Relaxed structures from a DFT study of the etch step (*NH)(*O)2SiF + HF(g) + H2O(g) → (*NH)(*O)SiF2 + *OH + H2O(g) (HF breaking the Si-O back bond, with H2O as the proton's relay; NH in place of one of the site's O neighbours) on α-cristobalite SiO2(101) with 4.9 single silanols per nm²

They can include metastable forms, forms that only their symmetry keeps from distorting, and reference structures, such as a clean host or a free molecule. Many lattices were held, and may come from another functional. Learned potentials proposed many of the starting structures, and made any amorphous part.

A slab (2 F, 19 H, 1 N, 63 O and 32 Si atoms), relaxed in r2SCAN+rVV10 with the first 40 atoms held:
117
Lattice="12.8567 0 0 -2.0524 12.6918 0 0 0 25" pbc="T T F"
H 7.08 2.814 6
H 3.353 5.987 6
H -0.375 9.16 6
H 8.755 12.333 6
H 1.73 0.184 6.474
H 10.859 3.357 6.474
H 7.132 6.53 6.474
H 3.405 9.703 6.474
O 5.86 1.102 7.332
O 2.133 4.275 7.332
O 11.262 7.448 7.332
O 7.535 10.621 7.332
Si 6.589 2.542 7.355
Si 2.862 5.715 7.355
Si -0.866 8.888 7.355
Si 8.264 12.061 7.355
Si 2.254 0.295 7.843
O 9.267 0.518 7.774
Si 11.383 3.467 7.843
O 5.539 3.691 7.774
Si 7.656 6.64 7.843
O 1.812 6.864 7.774
Si 3.929 9.813 7.843
O 10.941 10.037 7.774
O 0 2.816 7.898
O 9.129 5.989 7.898
O 5.402 9.162 7.898
O 1.675 12.335 7.898
Si 5.232 0.017 8.345
O 2.383 1.84 8.29
Si 1.505 3.19 8.345
O 11.512 5.013 8.29
Si 10.634 6.363 8.345
O 7.785 8.186 8.29
Si 6.907 9.536 8.345
O 4.058 11.358 8.29
O 7.806 2.577 8.414
O 4.078 5.75 8.414
O 0.351 8.923 8.414
O 9.481 12.096 8.414
Si 10.778 11.239 8.845
Si 9.107 1.716 8.858
O 10.408 2.674 8.865
Si 5.377 4.892 8.853
O 6.679 5.849 8.866
Si 1.648 8.064 8.851
O 2.952 9.021 8.867
O -0.77 12.189 8.867
O 1.554 3.89 9.791
O 10.649 7.026 9.817
O 6.957 10.151 9.832
O 5.226 0.612 9.86
O 5.187 4.306 10.348
O 1.431 7.487 10.344
O 10.551 10.665 10.335
O 8.938 1.13 10.359
O 0.228 2.15 11.187
Si 0.91 3.615 11.235
Si 4.576 0.386 11.318
O 9.193 5.406 11.252
Si 10.001 6.805 11.277
O 5.442 8.546 11.28
Si 6.294 9.922 11.276
O 1.737 11.664 11.339
O -0.166 4.762 11.587
O 9.009 8.027 11.636
O 5.3 11.177 11.552
O 3.602 1.608 11.713
Si 11.072 10.867 11.849
Si 9.497 1.404 11.864
Si 5.715 4.516 11.869
Si 1.939 7.648 11.872
O 10.989 0.801 12.044
O 3.415 7.027 12.041
O -0.347 10.144 12.026
O 7.184 3.887 12.064
O 9.631 2.988 12.168
O 5.818 6.086 12.237
O -1.561 12.424 12.219
Si 12.536 1.129 12.325
O 2.09 3.693 12.333
O 2.053 9.212 12.294
Si 8.716 4.31 12.353
O 11.187 6.789 12.376
Si 4.946 7.436 12.361
O 7.418 9.925 12.429
Si 1.17 10.561 12.377
O 5.746 0.342 12.46
Si -0.384 5.884 12.741
Si 5.113 12.263 12.72
Si 3.364 2.815 12.785
O 0.911 6.856 12.835
Si 8.784 9.131 12.809
N 8.436 0.638 12.948
O 4.691 3.734 12.852
O 10.017 10.177 12.85
O -0.099 1.814 13.788
O 8.839 4.913 13.85
H 8.484 0.974 13.912
O 5.188 7.982 13.871
O 1.295 11.228 13.867
H 0.814 1.826 14.119
H 4.934 8.883 14.094
F 4.862 11.465 14.084
H 5.218 0.614 14.184
O 2.922 2.237 14.235
H 9.727 5.064 14.2
O -0.735 5.163 14.154
H -0.421 4.26 14.283
O 8.693 8.481 14.281
H 7.976 7.863 14.456
H 0.696 10.875 14.532
H 3.585 1.748 14.756
O 5.07 0.769 15.141
H 2.803 12.577 15.464
H 6.591 1.227 15.562
F 7.516 1.446 15.624

A slab (2 F, 19 H, 1 N, 63 O and 32 Si atoms), relaxed in r2SCAN+rVV10 with the first 40 atoms held:
117
Lattice="12.8567 0 0 -2.0524 12.6918 0 0 0 25" pbc="T T F"
H 7.08 2.814 6
H 3.353 5.987 6
H -0.375 9.16 6
H 8.755 12.333 6
H 1.73 0.184 6.474
H 10.859 3.357 6.474
H 7.132 6.53 6.474
H 3.405 9.703 6.474
O 5.86 1.102 7.332
O 2.133 4.275 7.332
O 11.262 7.448 7.332
O 7.535 10.621 7.332
Si 6.589 2.542 7.355
Si 2.862 5.715 7.355
Si -0.866 8.888 7.355
Si 8.264 12.061 7.355
Si 2.254 0.295 7.843
O 9.267 0.518 7.774
Si 11.383 3.467 7.843
O 5.539 3.691 7.774
Si 7.656 6.64 7.843
O 1.812 6.864 7.774
Si 3.929 9.813 7.843
O 10.941 10.037 7.774
O 0 2.816 7.898
O 9.129 5.989 7.898
O 5.402 9.162 7.898
O 1.675 12.335 7.898
Si 5.232 0.017 8.345
O 2.383 1.84 8.29
Si 1.505 3.19 8.345
O 11.512 5.013 8.29
Si 10.634 6.363 8.345
O 7.785 8.186 8.29
Si 6.907 9.536 8.345
O 4.058 11.358 8.29
O 7.806 2.577 8.414
O 4.078 5.75 8.414
O 0.351 8.923 8.414
O 9.481 12.096 8.414
Si 1.649 8.061 8.849
Si 10.773 11.239 8.843
Si 9.108 1.713 8.856
O 10.408 2.675 8.864
Si 5.378 4.893 8.852
O 6.68 5.848 8.865
O 2.945 9.029 8.868
O -0.767 12.183 8.868
O 1.556 3.923 9.77
O 10.665 7.029 9.814
O 6.916 10.192 9.813
O 5.234 0.554 9.903
O 8.938 1.107 10.341
O 5.203 4.292 10.343
O 1.457 7.456 10.335
O 10.521 10.668 10.329
O 0.422 2.095 11.191
Si 0.982 3.61 11.232
O 9.282 5.362 11.259
Si 10.043 6.787 11.283
O 5.392 8.698 11.331
Si 6.274 10.07 11.289
Si 4.612 0.355 11.366
O 1.718 11.679 11.481
O -0.152 4.685 11.63
O 5.417 11.403 11.607
O 9.034 7.985 11.653
Si 9.572 1.33 11.816
O 3.743 1.624 11.834
Si 5.777 4.569 11.838
Si 11.081 10.819 11.832
O 11.102 0.791 11.868
Si 1.993 7.596 11.855
O -0.344 10.058 11.914
O 7.23 3.9 12.032
O 3.481 7.016 12.026
O 9.663 2.919 12.146
O 5.904 6.156 12.109
O -1.495 12.362 12.234
Si 12.621 1.085 12.279
O 2.203 3.772 12.267
Si 8.777 4.257 12.336
Si 5.006 7.485 12.338
O 2.07 9.164 12.277
O 11.252 6.782 12.361
O 7.476 9.964 12.367
Si 1.137 10.465 12.374
O 5.763 0.237 12.612
Si -0.344 5.852 12.744
Si 3.444 2.908 12.814
O 0.977 6.79 12.823
Si 8.783 9.121 12.792
O 4.766 3.83 12.875
O 10.062 10.118 12.859
N 8.656 0.544 13.003
Si 5.274 12.17 13.105
H 5.261 0.441 13.499
O -0.104 1.777 13.752
O 8.9 4.825 13.848
H 8.786 1.012 13.894
O 5.271 7.936 13.873
F 5.058 10.715 13.855
O 1.118 10.982 13.942
H 0.799 1.851 14.101
H 5.151 8.879 14.059
H 9.784 5.032 14.179
O -0.711 5.17 14.175
O 2.917 2.408 14.263
H -0.415 4.263 14.314
O 8.618 8.485 14.267
H 7.809 7.988 14.434
F 6.981 0.138 14.647
H 0.705 10.37 14.562
H 3.48 1.764 14.73
H 1.95 12.234 14.695
O 4.502 0.382 14.832
H 5.336 0.181 15.295

A slab (2 F, 19 H, 1 N, 63 O and 32 Si atoms), relaxed in r2SCAN+rVV10 with the first 40 atoms held:
117
Lattice="12.8567 0 0 -2.0524 12.6918 0 0 0 25" pbc="T T F"
H 7.08 2.814 6
H 3.353 5.987 6
H -0.375 9.16 6
H 8.755 12.333 6
H 1.73 0.184 6.474
H 10.859 3.357 6.474
H 7.132 6.53 6.474
H 3.405 9.703 6.474
O 5.86 1.102 7.332
O 2.133 4.275 7.332
O 11.262 7.448 7.332
O 7.535 10.621 7.332
Si 6.589 2.542 7.355
Si 2.862 5.715 7.355
Si -0.866 8.888 7.355
Si 8.264 12.061 7.355
Si 2.254 0.295 7.843
O 9.267 0.518 7.774
Si 11.383 3.467 7.843
O 5.539 3.691 7.774
Si 7.656 6.64 7.843
O 1.812 6.864 7.774
Si 3.929 9.813 7.843
O 10.941 10.037 7.774
O 0 2.816 7.898
O 9.129 5.989 7.898
O 5.402 9.162 7.898
O 1.675 12.335 7.898
Si 5.232 0.017 8.345
O 2.383 1.84 8.29
Si 1.505 3.19 8.345
O 11.512 5.013 8.29
Si 10.634 6.363 8.345
O 7.785 8.186 8.29
Si 6.907 9.536 8.345
O 4.058 11.358 8.29
O 7.806 2.577 8.414
O 4.078 5.75 8.414
O 0.351 8.923 8.414
O 9.481 12.096 8.414
Si 1.651 8.066 8.847
Si 10.78 11.242 8.838
Si 9.104 1.709 8.869
O 10.406 2.67 8.868
Si 5.377 4.892 8.852
O 6.68 5.85 8.866
O 2.953 9.027 8.869
O -0.77 12.191 8.868
O 5.196 0.633 9.832
O 1.579 3.905 9.781
O 10.694 6.993 9.828
O 6.876 10.213 9.815
O 1.473 7.487 10.344
O 10.569 10.656 10.324
O 8.936 1.118 10.381
O 5.206 4.306 10.351
O 0.366 2.119 11.195
Si 0.994 3.606 11.244
O 9.301 5.323 11.275
Si 10.114 6.72 11.307
Si 6.499 9.906 11.349
Si 4.732 0.55 11.373
O 5.731 8.484 11.388
O -0.112 4.718 11.616
O 3.559 1.629 11.666
O 9.118 7.906 11.719
O -0.06 10.26 11.689
O 2.177 11.752 11.744
Si 2.067 7.626 11.841
Si -1.573 10.832 11.761
O 11.102 0.753 11.912
Si 9.598 1.343 11.854
Si 5.766 4.467 11.864
O 3.565 7.028 11.931
O 7.237 3.778 11.991
O 5.54 11.054 12.005
H 6.526 1.689 12.148
O 9.709 2.924 12.179
O 7.835 10.01 12.24
O -1.455 12.378 12.203
O 6.004 0.894 12.312
Si 12.635 1.077 12.29
O 2.176 3.761 12.327
Si 8.766 4.225 12.338
O 5.934 6.016 12.279
O 2.208 9.175 12.306
O 11.312 6.739 12.393
Si 5.08 7.379 12.383
Si 1.358 10.545 12.41
Si 3.392 2.8 12.795
Si -0.246 5.855 12.764
O 1.064 6.815 12.818
Si 9.054 9.112 12.799
O 10.426 9.975 12.827
O 4.76 3.679 12.851
N 8.671 0.639 13.115
Si 5.804 11.874 13.372
O -0.074 1.732 13.772
O 8.795 4.792 13.853
O 5.215 7.881 13.924
H 8.968 1.06 13.994
O 1.123 10.932 13.987
H 0.835 1.776 14.117
O 2.918 2.222 14.217
H 9.647 5.052 14.224
O -0.558 5.187 14.209
H 4.709 8.646 14.211
F 4.449 11.95 14.207
O 8.828 8.602 14.312
H -0.185 4.318 14.392
F 6.639 11.009 14.418
H 0.53 10.361 14.486
H 7.953 8.28 14.551
H 3.473 1.551 14.717
H 1.837 12.258 14.989
H 5.179 0.342 15.222
O 4.237 0.363 15.432

A slab (2 F, 19 H, 1 N, 63 O and 32 Si atoms), relaxed in r2SCAN+rVV10 with the first 40 atoms held:
117
Lattice="12.8567 0 0 -2.0524 12.6918 0 0 0 25" pbc="T T F"
H 7.08 2.814 6
H 3.353 5.987 6
H -0.375 9.16 6
H 8.755 12.333 6
H 1.73 0.184 6.474
H 10.859 3.357 6.474
H 7.132 6.53 6.474
H 3.405 9.703 6.474
O 5.86 1.102 7.332
O 2.133 4.275 7.332
O 11.262 7.448 7.332
O 7.535 10.621 7.332
Si 6.589 2.542 7.355
Si 2.862 5.715 7.355
Si -0.866 8.888 7.355
Si 8.264 12.061 7.355
Si 2.254 0.295 7.843
O 9.267 0.518 7.774
Si 11.383 3.467 7.843
O 5.539 3.691 7.774
Si 7.656 6.64 7.843
O 1.812 6.864 7.774
Si 3.929 9.813 7.843
O 10.941 10.037 7.774
O 0 2.816 7.898
O 9.129 5.989 7.898
O 5.402 9.162 7.898
O 1.675 12.335 7.898
Si 5.232 0.017 8.345
O 2.383 1.84 8.29
Si 1.505 3.19 8.345
O 11.512 5.013 8.29
Si 10.634 6.363 8.345
O 7.785 8.186 8.29
Si 6.907 9.536 8.345
O 4.058 11.358 8.29
O 7.806 2.577 8.414
O 4.078 5.75 8.414
O 0.351 8.923 8.414
O 9.481 12.096 8.414
Si 10.773 11.239 8.847
Si 9.105 1.717 8.856
O 10.409 2.672 8.865
Si 5.379 4.891 8.855
O 6.679 5.849 8.864
Si 1.651 8.066 8.857
O 2.955 9.022 8.867
O -0.771 12.184 8.869
O 5.259 0.625 9.841
O 1.557 3.852 9.814
O 10.682 7.032 9.809
O 6.915 10.165 9.831
O 5.201 4.294 10.347
O 10.492 10.682 10.335
O 8.925 1.14 10.36
O 1.455 7.521 10.367
O 0.211 2.115 11.214
O 9.194 5.376 11.177
Si 10.003 6.776 11.243
O 1.701 11.664 11.24
Si 4.572 0.374 11.275
Si 0.924 3.569 11.265
O 5.481 8.514 11.293
Si 6.268 9.928 11.288
O 3.575 1.598 11.603
O -0.136 4.737 11.615
O 8.995 7.985 11.589
O 5.26 11.151 11.617
Si 11.036 10.831 11.847
Si 9.479 1.404 11.864
Si 5.703 4.501 11.876
Si 1.93 7.691 11.91
O -0.368 10.133 11.926
O 10.96 0.784 12.075
O 7.189 3.909 12.1
O 3.405 7.085 12.122
O 9.633 2.987 12.18
O 5.786 6.069 12.243
Si 8.731 4.321 12.322
Si 1.126 10.594 12.316
O -1.603 12.381 12.273
O 5.707 0.337 12.427
Si 12.51 1.1 12.352
O 2.083 3.603 12.39
O 11.161 6.749 12.371
Si 4.952 7.445 12.403
O 2.012 9.252 12.353
O 7.438 9.954 12.402
Si -0.384 5.877 12.742
Si 5.051 12.284 12.747
Si 3.391 2.722 12.768
O 4.686 3.687 12.838
O 0.887 6.871 12.838
Si 8.748 9.078 12.759
N 8.406 0.647 12.943
O 10.016 10.083 12.853
O -0.131 1.786 13.816
O 8.955 5.007 13.786
O 1.173 11.277 13.806
H 8.639 0.805 13.918
O 5.117 8.056 13.892
H 0.838 12.183 13.869
H 9.865 4.977 14.121
H 0.772 1.777 14.166
O 3.03 1.983 14.163
O -0.764 5.166 14.159
H 6.015 8.188 14.222
O 8.416 8.334 14.165
F 4.874 11.566 14.16
H -0.376 4.302 14.338
H 8.721 7.425 14.275
H 3.74 1.722 14.799
H 2.199 11.125 15.281
F 4.864 1.122 15.782
H 3.656 11.09 15.755
H 4.863 0.126 15.918
O 2.778 11.391 16.023

A slab (2 F, 19 H, 1 N, 63 O and 32 Si atoms), relaxed in r2SCAN+rVV10 with the first 40 atoms held:
117
Lattice="12.8567 0 0 -2.0524 12.6918 0 0 0 25" pbc="T T F"
H 7.08 2.814 6
H 3.353 5.987 6
H -0.375 9.16 6
H 8.755 12.333 6
H 1.73 0.184 6.474
H 10.859 3.357 6.474
H 7.132 6.53 6.474
H 3.405 9.703 6.474
O 5.86 1.102 7.332
O 2.133 4.275 7.332
O 11.262 7.448 7.332
O 7.535 10.621 7.332
Si 6.589 2.542 7.355
Si 2.862 5.715 7.355
Si -0.866 8.888 7.355
Si 8.264 12.061 7.355
Si 2.254 0.295 7.843
O 9.267 0.518 7.774
Si 11.383 3.467 7.843
O 5.539 3.691 7.774
Si 7.656 6.64 7.843
O 1.812 6.864 7.774
Si 3.929 9.813 7.843
O 10.941 10.037 7.774
O 0 2.816 7.898
O 9.129 5.989 7.898
O 5.402 9.162 7.898
O 1.675 12.335 7.898
Si 5.232 0.017 8.345
O 2.383 1.84 8.29
Si 1.505 3.19 8.345
O 11.512 5.013 8.29
Si 10.634 6.363 8.345
O 7.785 8.186 8.29
Si 6.907 9.536 8.345
O 4.058 11.358 8.29
O 7.806 2.577 8.414
O 4.078 5.75 8.414
O 0.351 8.923 8.414
O 9.481 12.096 8.414
Si 10.776 11.24 8.844
Si 9.105 1.716 8.855
O 10.408 2.671 8.866
Si 5.376 4.89 8.856
O 6.678 5.847 8.866
Si 1.65 8.067 8.856
O 2.956 9.02 8.867
O -0.77 12.186 8.868
O 5.269 0.627 9.84
O 1.566 3.868 9.804
O 10.657 7.021 9.818
O 6.933 10.152 9.836
O 5.181 4.298 10.349
O 10.515 10.681 10.333
O 8.928 1.119 10.353
O 1.442 7.534 10.369
O 0.232 2.117 11.187
O 9.209 5.378 11.242
O 1.773 11.619 11.239
Si 4.605 0.35 11.279
Si 0.942 3.572 11.255
Si 10.015 6.779 11.278
O 5.511 8.48 11.298
Si 6.308 9.89 11.295
O 3.582 1.546 11.629
O -0.12 4.728 11.621
O 9.021 7.994 11.648
O 5.27 11.093 11.628
Si 9.509 1.379 11.847
Si 11.082 10.843 11.834
Si 5.711 4.46 11.875
Si 1.944 7.671 11.903
O -0.326 10.133 11.913
O 10.995 0.765 12.042
O 7.195 3.852 12.038
O 3.424 7.055 12.059
O 9.647 2.961 12.155
O -1.543 12.396 12.245
Si 12.542 1.099 12.326
Si 8.724 4.28 12.336
O 5.793 6.021 12.285
Si 1.167 10.574 12.322
O 5.76 0.329 12.417
O 2.114 3.594 12.364
O 11.204 6.75 12.373
Si 4.968 7.398 12.383
O 2.048 9.225 12.389
O 7.46 9.926 12.421
Si 5.092 12.255 12.731
Si 3.396 2.692 12.771
O 4.708 3.633 12.844
Si -0.36 5.863 12.756
O 0.924 6.848 12.845
Si 8.808 9.108 12.813
N 8.464 0.588 12.938
O 10.06 10.13 12.852
O -0.113 1.789 13.79
O 8.838 4.873 13.838
O 1.209 11.287 13.801
H 0.821 12.174 13.842
H 8.764 0.667 13.904
O 5.226 7.949 13.892
H 0.79 1.787 14.144
H 4.877 8.81 14.14
F 4.892 11.52 14.148
O 2.996 1.958 14.157
H 9.719 5.07 14.182
O -0.716 5.153 14.174
H -0.405 4.251 14.308
O 8.687 8.465 14.287
H 7.922 7.91 14.471
H 3.623 1.832 14.911
H 2.223 11.352 15.298
H 3.693 11.541 15.683
O 2.798 11.662 16.027
H 4.666 0.398 16.132
F 4.545 1.39 16.131

A slab (2 F, 19 H, 1 N, 63 O and 32 Si atoms), relaxed in r2SCAN+rVV10 with the first 40 atoms held:
117
Lattice="12.8567 0 0 -2.0524 12.6918 0 0 0 25" pbc="T T F"
H 7.08 2.814 6
H 3.353 5.987 6
H -0.375 9.16 6
H 8.755 12.333 6
H 1.73 0.184 6.474
H 10.859 3.357 6.474
H 7.132 6.53 6.474
H 3.405 9.703 6.474
O 5.86 1.102 7.332
O 2.133 4.275 7.332
O 11.262 7.448 7.332
O 7.535 10.621 7.332
Si 6.589 2.542 7.355
Si 2.862 5.715 7.355
Si -0.866 8.888 7.355
Si 8.264 12.061 7.355
Si 2.254 0.295 7.843
O 9.267 0.518 7.774
Si 11.383 3.467 7.843
O 5.539 3.691 7.774
Si 7.656 6.64 7.843
O 1.812 6.864 7.774
Si 3.929 9.813 7.843
O 10.941 10.037 7.774
O 0 2.816 7.898
O 9.129 5.989 7.898
O 5.402 9.162 7.898
O 1.675 12.335 7.898
Si 5.232 0.017 8.345
O 2.383 1.84 8.29
Si 1.505 3.19 8.345
O 11.512 5.013 8.29
Si 10.634 6.363 8.345
O 7.785 8.186 8.29
Si 6.907 9.536 8.345
O 4.058 11.358 8.29
O 7.806 2.577 8.414
O 4.078 5.75 8.414
O 0.351 8.923 8.414
O 9.481 12.096 8.414
Si 5.378 4.893 8.844
Si 9.1 1.713 8.853
O 10.406 2.668 8.867
O 6.681 5.847 8.868
Si 1.65 8.066 8.854
O 2.956 9.019 8.866
Si 10.779 11.239 8.852
O -0.773 12.193 8.865
O 5.256 0.645 9.833
O 1.568 3.831 9.825
O 10.66 7.02 9.819
O 6.943 10.169 9.826
O 8.863 1.118 10.337
O 5.176 4.305 10.337
O 1.454 7.501 10.356
O 10.574 10.679 10.353
O 1.739 11.646 11.208
Si 4.582 0.366 11.269
O 0.205 2.164 11.295
Si 0.968 3.59 11.299
O 9.274 5.365 11.279
Si 10.043 6.791 11.29
O 5.5 8.507 11.264
Si 6.3 9.917 11.278
O 3.582 1.582 11.631
O -0.063 4.782 11.639
O 5.269 11.12 11.604
O 9.022 7.984 11.654
Si 9.448 1.33 11.835
Si 5.734 4.499 11.839
O 10.935 0.687 11.903
Si 1.975 7.685 11.88
Si 11.087 10.861 11.878
O 7.209 3.866 12.005
O 3.448 7.049 12.057
O -0.31 10.194 12.052
O 9.639 2.913 12.164
O 5.84 6.056 12.249
Si 12.434 1.094 12.326
Si 8.747 4.246 12.317
O 2.103 9.25 12.285
Si 1.217 10.605 12.344
O -1.611 12.419 12.294
O 5.722 0.329 12.415
O 2.15 3.616 12.406
O 11.234 6.79 12.379
Si 4.99 7.423 12.359
O 7.449 9.93 12.405
Si 5.052 12.246 12.742
Si 3.449 2.72 12.782
O 4.751 3.693 12.844
Si -0.323 5.914 12.771
Si 8.788 9.108 12.808
N 8.411 0.586 12.95
O 0.954 6.907 12.861
O 10.049 10.115 12.858
O 12.522 1.821 13.787
O 8.792 4.811 13.849
O 1.327 11.314 13.807
H 8.507 0.922 13.918
O 5.273 7.976 13.864
H 4.934 8.84 14.117
F 4.753 11.472 14.111
H 9.65 5.043 14.229
O -0.688 5.205 14.187
H 2.195 11.338 14.223
H 2.973 1.179 14.325
O 3.346 2.064 14.256
O 8.619 8.456 14.275
H -0.309 4.334 14.35
H 7.748 8.098 14.482
H 12.207 1.336 14.555
H 5.997 3.329 14.68
H 7.333 4.111 14.842
O 6.748 3.463 15.276
H 7.649 2.302 15.474
F 8.324 1.588 15.55

A slab (2 F, 19 H, 1 N, 63 O and 32 Si atoms), relaxed in r2SCAN+rVV10 with the first 40 atoms held:
117
Lattice="12.8567 0 0 -2.0524 12.6918 0 0 0 25" pbc="T T F"
H 7.08 2.814 6
H 3.353 5.987 6
H -0.375 9.16 6
H 8.755 12.333 6
H 1.73 0.184 6.474
H 10.859 3.357 6.474
H 7.132 6.53 6.474
H 3.405 9.703 6.474
O 5.86 1.102 7.332
O 2.133 4.275 7.332
O 11.262 7.448 7.332
O 7.535 10.621 7.332
Si 6.589 2.542 7.355
Si 2.862 5.715 7.355
Si -0.866 8.888 7.355
Si 8.264 12.061 7.355
Si 2.254 0.295 7.843
O 9.267 0.518 7.774
Si 11.383 3.467 7.843
O 5.539 3.691 7.774
Si 7.656 6.64 7.843
O 1.812 6.864 7.774
Si 3.929 9.813 7.843
O 10.941 10.037 7.774
O 0 2.816 7.898
O 9.129 5.989 7.898
O 5.402 9.162 7.898
O 1.675 12.335 7.898
Si 5.232 0.017 8.345
O 2.383 1.84 8.29
Si 1.505 3.19 8.345
O 11.512 5.013 8.29
Si 10.634 6.363 8.345
O 7.785 8.186 8.29
Si 6.907 9.536 8.345
O 4.058 11.358 8.29
O 7.806 2.577 8.414
O 4.078 5.75 8.414
O 0.351 8.923 8.414
O 9.481 12.096 8.414
Si 10.775 11.241 8.842
Si 9.107 1.715 8.859
O 10.408 2.675 8.865
Si 5.378 4.892 8.853
O 6.679 5.849 8.866
Si 1.649 8.066 8.852
O 2.954 9.02 8.868
O -0.77 12.186 8.868
O 5.246 0.622 9.849
O 1.555 3.86 9.808
O 10.655 7.023 9.818
O 6.951 10.146 9.835
O 5.184 4.306 10.347
O 10.516 10.684 10.333
O 8.943 1.119 10.355
O 1.434 7.512 10.355
O 0.222 2.107 11.201
O 9.225 5.359 11.234
O 1.735 11.617 11.228
Si 4.58 0.343 11.291
Si 0.921 3.567 11.254
Si 10.013 6.771 11.276
O 5.477 8.512 11.292
Si 6.305 9.906 11.287
O -0.144 4.722 11.617
O 9.005 7.975 11.648
O 5.306 11.144 11.586
O 3.573 1.547 11.672
Si 11.061 10.838 11.84
Si 9.481 1.369 11.871
Si 5.713 4.485 11.87
Si 1.944 7.653 11.885
O -0.347 10.126 11.943
O 7.191 3.871 12.045
O 3.421 7.034 12.042
O 10.974 0.755 12.053
O 9.63 2.95 12.194
Si 12.517 1.094 12.34
Si 8.724 4.283 12.344
O 5.8 6.048 12.275
O 2.056 9.215 12.338
Si 1.161 10.552 12.304
O -1.565 12.386 12.277
O 2.093 3.614 12.364
O 11.201 6.756 12.372
Si 4.956 7.417 12.376
O 7.444 9.905 12.427
O 5.705 0.283 12.452
Si 5.069 12.241 12.745
Si 3.385 2.732 12.772
O 4.699 3.666 12.833
Si -0.367 5.862 12.751
O 0.921 6.842 12.836
Si 8.791 9.088 12.813
N 8.399 0.623 12.947
O 10.04 10.116 12.85
O -0.128 1.792 13.801
O 8.839 4.91 13.833
O 1.209 11.245 13.803
H 8.358 1.057 13.868
O 5.191 7.971 13.885
H 0.433 11.794 13.974
H 0.788 1.844 14.118
H 4.947 8.877 14.096
F 4.829 11.428 14.102
O 2.968 2.107 14.213
H 9.724 5.079 14.183
O -0.713 5.155 14.173
H -0.439 4.237 14.286
O 8.686 8.445 14.288
H 7.962 7.836 14.461
H 3.606 1.579 14.727
H 2.373 12.216 14.847
F 6.915 1.415 15.307
H 6.088 0.943 15.356
O 4.632 0.261 15.462
H 2.428 12.611 16.35

A slab (2 F, 17 H, 1 N, 62 O and 32 Si atoms), relaxed in r2SCAN+rVV10 with the first 40 atoms held:
114
Lattice="12.8567 0 0 -2.0524 12.6918 0 0 0 25" pbc="T T F"
H 7.08 2.814 6
H 3.353 5.987 6
H -0.375 9.16 6
H 8.755 12.333 6
H 1.73 0.184 6.474
H 10.859 3.357 6.474
H 7.132 6.53 6.474
H 3.405 9.703 6.474
O 5.86 1.102 7.332
O 2.133 4.275 7.332
O 11.262 7.448 7.332
O 7.535 10.621 7.332
Si 6.589 2.542 7.355
Si 2.862 5.715 7.355
Si -0.866 8.888 7.355
Si 8.264 12.061 7.355
Si 2.254 0.295 7.843
O 9.267 0.518 7.774
Si 11.383 3.467 7.843
O 5.539 3.691 7.774
Si 7.656 6.64 7.843
O 1.812 6.864 7.774
Si 3.929 9.813 7.843
O 10.941 10.037 7.774
O 0 2.816 7.898
O 9.129 5.989 7.898
O 5.402 9.162 7.898
O 1.675 12.335 7.898
Si 5.232 0.017 8.345
O 2.383 1.84 8.29
Si 1.505 3.19 8.345
O 11.512 5.013 8.29
Si 10.634 6.363 8.345
O 7.785 8.186 8.29
Si 6.907 9.536 8.345
O 4.058 11.358 8.29
O 7.806 2.577 8.414
O 4.078 5.75 8.414
O 0.351 8.923 8.414
O 9.481 12.096 8.414
Si 10.782 11.24 8.849
Si 9.103 1.718 8.856
O 10.408 2.67 8.867
Si 5.377 4.891 8.855
O 6.679 5.846 8.866
Si 1.65 8.067 8.853
O 2.956 9.019 8.865
O -0.771 12.193 8.864
O 5.283 0.641 9.835
O 1.543 3.867 9.806
O 10.621 7.008 9.826
O 6.962 10.135 9.837
O 5.172 4.303 10.346
O 10.595 10.672 10.346
O 8.889 1.127 10.354
O 1.436 7.523 10.359
H 5.301 11.853 11.071
O 0.074 2.208 11.18
Si 0.848 3.629 11.235
Si 4.573 0.448 11.267
O 9.104 5.44 11.289
Si 9.95 6.824 11.284
O 5.525 8.437 11.316
Si 6.253 9.88 11.265
O 1.826 11.683 11.303
O 3.469 1.605 11.512
O 5.091 10.997 11.467
O -0.176 4.831 11.556
O 8.981 8.074 11.619
Si 9.425 1.402 11.873
Si 5.643 4.454 11.891
Si 1.923 7.69 11.895
Si 11.089 10.921 11.868
O 10.899 0.771 12.077
O 9.547 2.989 12.129
O 7.12 3.835 12.097
O 3.392 7.051 12.079
O -0.3 10.287 12.095
O -1.612 12.495 12.207
Si 12.441 1.166 12.325
O 5.745 6.002 12.327
O 2.059 9.246 12.336
O 5.705 0.651 12.401
O 1.998 3.636 12.375
Si 8.645 4.313 12.366
O 11.133 6.802 12.386
Si 4.937 7.389 12.408
O 7.393 10.004 12.411
Si 1.241 10.638 12.4
Si 3.279 2.704 12.7
Si -0.414 5.923 12.736
O 4.593 3.637 12.812
O 0.867 6.91 12.839
Si 8.759 9.19 12.784
O 10.012 10.212 12.836
N 8.43 0.554 12.977
H 6.886 12.441 13.339
Si 6.836 0.556 13.529
O -0.205 1.861 13.785
O 8.783 4.875 13.874
O 5.19 7.956 13.912
O 1.393 11.347 13.868
H 0.7 1.821 14.132
O 2.892 1.945 14.09
O -0.749 5.168 14.134
H 4.881 8.839 14.133
H 3.227 1.051 14.232
H -0.45 4.256 14.239
H 9.668 5.078 14.205
O 8.636 8.54 14.256
H 7.862 7.999 14.443
H 2.187 11.139 14.369
F 4.544 11.908 14.356
F 6.552 1.729 14.541
